Relaxed structures: amorphous Co65B21Ni14

A learned potential made each cell by melting and quenching, and DFT then relaxed it at 0 K.

A cell of the glass, with its volume free (21 B, 65 Co and 14 Ni atoms), relaxed in r2SCAN:
100
Lattice="9.8966 0 0 0 9.8966 0 0 0 9.8966" pbc="T T T"
Co 5.714 0.973 0.132
Co 1.693 1.404 0.142
Co 4.988 3.282 0.17
Co 1.133 4.487 0.313
B 6.955 2.794 0.438
B 3.7 1.591 0.451
B 4.893 5.36 0.483
Co 8.869 8.803 0.587
Ni 0.493 6.761 0.803
B 9.145 5.23 0.994
Ni 1.793 8.86 1.015
Co 6.905 4.792 1.198
Co 3.029 5.788 1.299
Co 7.766 1.202 1.414
Co 0.172 2.688 1.428
Co 2.77 3.281 1.447
Co 6.509 8.879 1.426
Co 4.072 9.527 1.358
Co 7.947 6.882 1.685
Co 0.129 0.456 1.939
B 3.494 7.661 1.874
Co 5.447 6.669 2.125
Ni 4.687 1.841 2.204
B 1.814 7.109 2.343
Co 2.316 1.166 2.414
Co 4.802 4.372 2.406
Co 8.707 4.104 2.614
Co 1.015 5.194 2.622
B 8.189 9.411 2.677
Co 6.752 2.888 2.807
Co 0.034 8.175 2.771
B 2.891 4.614 3.012
Co 6.406 0.47 3.34
Co 2.481 8.824 3.272
Co 4.842 8.531 3.413
Co 3.566 6.464 3.61
Co 8.719 1.503 3.679
Co 6.689 5.26 3.689
Ni 8.986 6.201 3.694
Co 7.12 7.937 3.729
Co 0.891 2.901 3.777
Ni 3.369 2.912 3.926
B 5.328 1.983 4.167
Co 3.711 0.628 4.264
Ni 0.994 0.39 4.397
B 0.142 4.724 4.412
Co 1.414 7.137 4.435
B 7.833 9.714 4.615
B 6.258 3.358 4.713
Co 2.13 4.852 4.835
Ni 4.636 4.653 4.89
Ni 8.347 3.653 4.99
Ni 9.151 8.173 5.067
Co 5.464 6.999 5.259
B 9.856 2.117 5.363
Co 5.466 9.603 5.416
Co 3.363 8.178 5.474
B 3.493 6.134 5.613
Co 7.695 6.233 5.575
Co 7.01 1.615 5.748
Co 2.113 2.096 5.83
Co 9.161 0.431 6.044
Ni 0.191 6.104 6.012
Co 4.681 2.366 6.106
Co 0.58 3.842 6.301
Co 1.136 8.603 6.349
Co 7.278 8.774 6.436
Co 6.414 4.175 6.501
Co 3.389 0.35 6.634
Co 3.073 4.04 6.788
B 8.841 7.192 7.101
Co 8.91 2.44 7.263
Co 4.713 5.698 7.279
Co 2.463 6.505 7.257
Co 8.427 4.826 7.383
Co 4.879 8.207 7.532
B 2.824 8.497 7.52
B 7.745 0.66 7.581
Co 6.755 6.755 7.554
Co 5.565 0.603 7.665
Ni 1.197 0.682 7.759
B 4.877 3.606 7.952
Co 9.2 8.976 7.994
Co 3.411 2.192 8.332
Co 6.788 2.503 8.267
Co 0.521 5.591 8.295
Co 1.118 3.073 8.416
Ni 1.344 8.028 8.741
Co 6.413 4.801 8.848
Co 7.061 9.042 8.892
Co 3.295 4.689 9.031
Co 3.372 9.799 9.004
Co 8.452 6.687 9.168
Co 8.993 1.26 9.304
B 2.042 6.256 9.443
B 0.549 9.721 9.54
Ni 8.645 3.768 9.579
Ni 3.69 7.428 9.577
B 5.182 8.91 9.564
Co 6.102 6.997 9.813

A cell of the glass, with its volume free (21 B, 65 Co and 14 Ni atoms), relaxed in r2SCAN:
100
Lattice="9.9011 0 0 0 9.9011 0 0 0 9.9011" pbc="T T T"
Co 2.714 2.176 0.125
Ni 5.004 3.184 0.145
Ni 2.188 7.827 0.136
Co 0.639 3.549 0.223
Co 9.523 7.373 0.23
Co 3.891 9.821 0.204
Co 5.064 5.484 0.287
B 1.903 0.189 0.356
Co 6.183 0.955 0.531
Co 8.838 5.112 0.465
Co 7.084 7.055 0.538
Co 8.059 2.828 0.687
Co 8.203 9.405 0.87
Ni 2.845 4.686 1.145
Co 0.229 1.349 1.157
B 4.409 1.62 1.197
B 3.645 6.595 1.257
Co 6.826 4.725 1.663
Co 0.758 5.92 1.711
B 5.398 6.89 1.815
Ni 3.842 8.42 2.039
Ni 0.872 8.85 1.982
Co 2.679 0.715 2.174
B 7.123 0.935 2.26
Co 6.088 2.685 2.324
Co 6.419 8.686 2.256
Co 1.246 3.249 2.413
Co 8.755 7.505 2.423
Co 3.688 2.784 2.722
Co 5.025 0.552 2.815
Ni 8.932 4.721 2.808
Co 4.71 5.172 2.844
Co 8.598 2.362 2.945
Co 2.548 6.614 2.92
Co 8.697 9.896 3.053
B 2.783 4.535 3.275
Co 6.879 6.344 3.345
B 0.749 7.312 3.443
Ni 0.885 1.104 3.55
Co 4.945 7.659 3.945
Co 2.375 8.891 3.874
B 5.139 2.277 4.122
B 0.197 3.031 4.172
Co 6.562 3.989 4.249
Co 1.073 5.009 4.238
Co 6.885 1.245 4.335
Co 9.073 6.508 4.485
Co 7.446 8.471 4.521
Ni 3.6 1 4.657
Co 2.179 2.889 4.672
Co 0.109 8.94 4.675
Co 4.175 3.909 4.928
B 5.477 5.595 4.882
Co 3.414 6.08 4.936
Co 8.762 4.211 5.123
Co 9.104 1.375 5.187
Co 5.486 9.46 5.31
Co 1.392 7.037 5.49
Co 1.594 0.769 5.881
Co 7.215 6.101 5.864
Ni 3.302 8.685 5.99
Ni 5.239 2.033 6.169
Co 7.465 2.813 6.216
Co 0.585 3.038 6.316
Co 4.989 7.019 6.312
Co 8.805 7.822 6.383
Co 2.321 4.766 6.483
B 1.382 8.74 6.481
Co 0.067 5.476 6.649
B 6.744 8.103 6.565
Co 7.325 0.342 6.678
B 3.911 0.54 6.682
Co 5.515 4.614 6.92
Ni 2.908 2.399 7.104
Co 9.697 9.833 7.129
B 8.997 1.839 7.161
B 7.559 4.66 7.196
Co 2.812 6.954 7.595
Co 5.279 8.985 7.73
B 4.707 3.111 7.931
Co 0.596 7.656 7.961
B 1.356 3.743 8.093
Co 2.475 9.758 8.123
Ni 9.001 3.608 8.2
B 4.512 5.976 8.169
Co 6.345 6.671 8.169
Co 6.653 2.47 8.332
Co 8.593 6.165 8.3
Co 4.612 1.248 8.469
Co 0.841 1.761 8.456
Ni 7.846 8.587 8.468
B 6.563 0.373 8.593
Co 3.327 4.364 8.564
Co 8.467 1.117 8.979
Co 1.166 5.6 9.08
Co 6.928 4.571 9.176
Co 0.275 9.435 9.423
B 3.179 6.126 9.499
Ni 4.672 7.696 9.682
B 6.25 8.923 9.755

A cell of the glass, with its volume free (21 B, 65 Co and 14 Ni atoms), relaxed in r2SCAN:
100
Lattice="9.9155 0 0 0 9.9155 0 0 0 9.9155" pbc="T T T"
Co 5.006 7.886 0.123
Co 7.328 6.766 0.177
Ni 3.2 9.556 0.187
Co 3.601 5.945 0.26
Co 0.812 0.055 0.991
Ni 4.022 1.887 1.007
Co 6.905 4.499 1.009
Co 1.78 7.733 0.983
Ni 2.157 3.87 1.306
Co 4.626 4.17 1.356
Co 0.164 2.287 1.517
Co 7.105 8.622 1.51
B 2.104 1.814 1.582
Co 0.082 6.147 1.709
Co 8.215 0.756 1.798
B 2.081 5.869 1.793
Co 5.481 6.349 1.767
Co 5.114 9.734 1.8
Co 6.24 2.218 1.997
Co 8.936 4.14 2.057
Co 9.438 8.389 2.246
Co 3.688 7.9 2.283
Ni 7.768 6.299 2.529
Co 2.932 0.391 2.624
B 1.46 8.946 2.643
B 7.147 3.742 2.931
Co 3.564 5.531 3.097
B 4.803 1.337 3.244
Co 0.342 0.613 3.427
Ni 1.82 2.446 3.435
Ni 1.137 4.794 3.42
Co 1.653 7.131 3.445
B 0.012 3.16 3.522
Ni 4.121 3.237 3.467
B 7.832 8.135 3.46
Co 6.653 0.216 3.647
Co 8.234 2.173 3.607
Co 5.872 7.661 3.57
Co 5.915 5.043 3.764
B 8.623 9.632 3.997
Co 4.509 9.39 4.21
Co 9.411 6.805 4.265
Co 8.402 4.495 4.446
B 7.387 6.472 4.495
Co 2.096 9.232 4.557
Co 6.085 2.584 4.659
Co 3.705 7.282 4.746
Ni 3.47 1.45 4.963
B 2.285 5.721 4.962
B 1.469 1.14 5.191
Co 0.045 2.539 5.45
Co 2.326 3.613 5.389
Ni 4.164 4.996 5.455
Co 7.645 8.392 5.451
Co 7.823 0.933 5.616
Co 0.461 5.193 5.731
Co 5.83 6.64 5.712
B 7.947 2.908 5.759
Co 9.846 9.641 5.839
Ni 1.616 7.412 6.05
Ni 5.438 0.705 6.118
B 9.566 7.506 6.118
Co 6.46 4.375 6.17
Co 8.109 6.12 6.422
B 5.725 8.58 6.377
Co 3.588 9.113 6.37
B 1.768 9.789 6.599
Ni 4.385 2.949 6.652
B 1.002 3.651 6.95
Co 2.041 1.893 7.097
Co 4.025 7.015 7.17
Co 8.876 3.943 7.293
Ni 2.398 5.218 7.316
Co 6.779 2.346 7.488
Co 9.068 1.491 7.597
Co 7.067 9.78 7.574
Co 8.762 8.301 7.693
Co 0.26 6.247 7.789
Co 4.828 5.013 7.892
Co 6.374 7.218 7.951
B 2.752 0.043 8.108
Co 4.873 9.22 8.239
Co 4.227 1.477 8.449
B 8.305 6.42 8.424
Co 0.746 9.728 8.406
Co 7.06 4.768 8.511
Co 2.276 7.775 8.545
Co 0.684 3.446 8.918
Co 3.285 3.676 9.044
B 6.819 8.697 9.312
Co 5.643 3.092 9.444
B 9.869 1.458 9.526
Co 2.007 1.673 9.527
B 5.608 5.778 9.617
Co 8.514 9.843 9.579
Ni 8.161 2.614 9.722
Co 1.428 5.661 9.65
Co 6.218 0.777 9.823
Co 9.04 5.016 9.772
Co 9.659 7.684 9.753

A cell of the glass, with its volume free (21 B, 65 Co and 14 Ni atoms), relaxed in r2SCAN:
100
Lattice="9.8847 0 0 0 9.8847 0 0 0 9.8847" pbc="T T T"
B 5.626 2.445 0.088
Co 5.731 0.433 0.262
Co 2.172 0.518 0.451
B 7.443 1.879 0.454
Co 5.696 6.081 0.473
Co 3.348 6.186 0.505
B 8.624 8.13 0.511
Co 0.252 4.379 0.641
Co 6.598 8.201 0.685
Co 2.114 2.866 1.035
Co 8.077 6.014 0.957
Co 9.672 1.79 1.145
Co 4.351 3.767 1.078
Co 0.176 9.292 1.143
Co 4.176 8.609 1.25
Co 0.82 6.986 1.459
Co 7.781 0.256 1.814
Co 3.974 1.287 1.757
Co 8.256 3.644 1.788
B 2.12 8.821 1.843
Co 2.093 4.989 2.044
Co 6.181 2.186 2.091
B 4.325 5.616 2.157
Co 6.239 4.7 2.265
Ni 8.434 7.831 2.535
Co 5.765 7.153 2.644
Co 1.621 1.049 2.666
B 9.588 0.415 2.83
Co 3.062 7.141 2.826
Co 5.724 9.544 2.827
Co 9.494 5.409 2.883
Co 0.545 3.267 3.045
B 4.849 3.459 3.125
Co 2.932 3.008 3.19
Co 8.401 1.995 3.376
Co 0.876 8.695 3.448
B 1.163 6.61 3.507
Co 3.305 9.479 3.463
B 6.691 1.145 3.938
Co 7.459 5.629 3.969
Co 4.641 1.553 4.099
Co 4.826 5.546 4.133
Co 6.515 3.209 4.294
Co 2.525 5.215 4.341
Co 8.355 9.632 4.292
B 2.495 1.428 4.532
Co 7.016 7.827 4.555
Co 4.61 7.904 4.723
Ni 0.336 1.236 4.754
Co 9.36 7.388 4.775
Ni 8.762 3.748 4.861
Co 2.263 7.463 5.137
Co 1.625 3.203 5.202
Co 4.006 3.604 5.232
Co 0.396 5.376 5.184
Ni 5.946 9.852 5.359
B 5.968 6.437 5.566
Ni 3.368 0.124 5.802
Co 7.846 1.545 5.888
Co 0.822 9.118 6.018
Ni 5.946 4.579 6.061
B 1.635 1.256 6.293
Co 7.904 6.116 6.275
Co 5.47 2.102 6.356
Ni 4.197 6.26 6.629
Co 8.453 8.82 6.61
B 4.155 8.371 6.735
Co 0.067 3.239 6.88
Ni 2.009 5.003 6.877
Ni 6.141 7.973 6.867
Ni 0.122 6.812 7.041
Co 3.092 2.538 7.062
B 6.899 0.149 7.181
Co 7.651 3.625 7.176
Co 9.64 0.926 7.35
Co 2.343 7.784 7.4
Co 4.895 0.138 7.737
Ni 2.256 0.223 7.957
Ni 6.391 5.721 8.068
Co 5.12 3.631 8.171
Co 6.763 1.794 8.331
B 3.066 6.208 8.333
B 0.786 4.175 8.461
Co 8.831 5.173 8.518
Co 7.885 7.493 8.574
Co 0.257 8.616 8.552
B 6.429 9.005 8.636
Ni 1.373 2.285 8.762
B 4.557 5.516 8.777
Co 4.608 7.737 8.792
Co 8.916 2.714 9.044
Co 2.894 4.174 8.996
Ni 1.255 6.023 9.05
Co 3.819 1.883 9.236
Co 8.193 0.062 9.311
B 0.349 0.638 9.323
B 3.809 9.657 9.386
B 9.506 6.84 9.565
Co 2.274 8.164 9.728
Co 6.917 4.003 9.762
